Relaxed structures: Fm-3m GeTe(100) on P42/mnm SnO2(100)

5 cells of GeTe(100) on 6 of SnO2(100), with [031] along [010]; the film is strained by +2.3% and +1.1% in the plane and +0.1% along its normal. The learned potential PET-MAD placed the film on the substrate, for up to three pairs of terminations. DFT then relaxed up to 6 Å on each side of the interface, with the rest of the substrate held and the rest of the film rigid, and the same atoms of each slab alone.

The strained slab of Fm-3m GeTe(100) alone (40 Ge and 40 Te atoms), relaxed in r2SCAN+rVV10:
80
Lattice="0 9.5039 0 -9.6145 0 0 0 0 34.56" pbc="T T F"
Te -9.293 1.682 6.799
Te -5.447 3.582 6.8
Te -1.601 5.483 6.8
Te -7.371 7.384 6.799
Te -3.524 9.285 6.799
Ge -6.697 0.639 6.99
Ge -2.85 2.541 6.99
Ge -8.619 4.442 6.989
Ge -4.773 6.343 6.99
Ge -0.927 8.243 6.99
Ge -9.525 1.613 9.631
Ge -5.679 3.514 9.632
Ge -1.833 5.415 9.631
Ge -7.602 7.316 9.631
Ge -3.756 9.216 9.631
Te -6.428 0.737 9.754
Te -2.581 2.638 9.754
Te -8.351 4.539 9.754
Te -4.505 6.44 9.754
Te -0.659 8.34 9.754
Ge -6.523 0.698 12.819
Te -9.407 1.649 12.819
Ge -2.677 2.599 12.819
Te -5.562 3.55 12.819
Ge -8.446 4.5 12.819
Te -1.716 5.45 12.819
Ge -4.6 6.401 12.819
Te -7.484 7.351 12.819
Ge -0.754 8.302 12.819
Te -3.639 9.252 12.819
Te -6.523 0.698 15.793
Ge -9.407 1.649 15.793
Te -2.677 2.599 15.793
Ge -5.562 3.55 15.793
Te -8.446 4.5 15.793
Ge -1.716 5.45 15.793
Te -4.6 6.401 15.793
Ge -7.484 7.351 15.793
Te -0.754 8.302 15.793
Ge -3.639 9.252 15.793
Ge -6.523 0.698 18.768
Te -9.407 1.649 18.768
Ge -2.677 2.599 18.768
Te -5.562 3.55 18.768
Ge -8.446 4.5 18.768
Te -1.716 5.45 18.768
Ge -4.6 6.401 18.768
Te -7.484 7.351 18.768
Ge -0.754 8.302 18.768
Te -3.639 9.252 18.768
Te -6.523 0.698 21.742
Ge -9.407 1.649 21.742
Te -2.677 2.599 21.742
Ge -5.562 3.55 21.742
Te -8.446 4.5 21.742
Ge -1.716 5.45 21.742
Te -4.6 6.401 21.742
Ge -7.484 7.351 21.742
Te -0.754 8.302 21.742
Ge -3.639 9.252 21.742
Te -9.537 1.592 24.835
Te -5.691 3.493 24.835
Te -1.845 5.394 24.835
Te -7.614 7.294 24.835
Te -3.768 9.195 24.835
Ge -6.427 0.735 24.943
Ge -2.581 2.636 24.943
Ge -8.35 4.537 24.943
Ge -4.504 6.437 24.943
Ge -0.658 8.338 24.943
Ge -9.265 1.726 27.596
Ge -5.419 3.626 27.596
Ge -1.573 5.527 27.596
Ge -7.342 7.428 27.596
Ge -3.496 9.329 27.596
Te -6.667 0.635 27.76
Te -2.821 2.535 27.76
Te -8.59 4.436 27.76
Te -4.744 6.337 27.76
Te -0.898 8.238 27.76
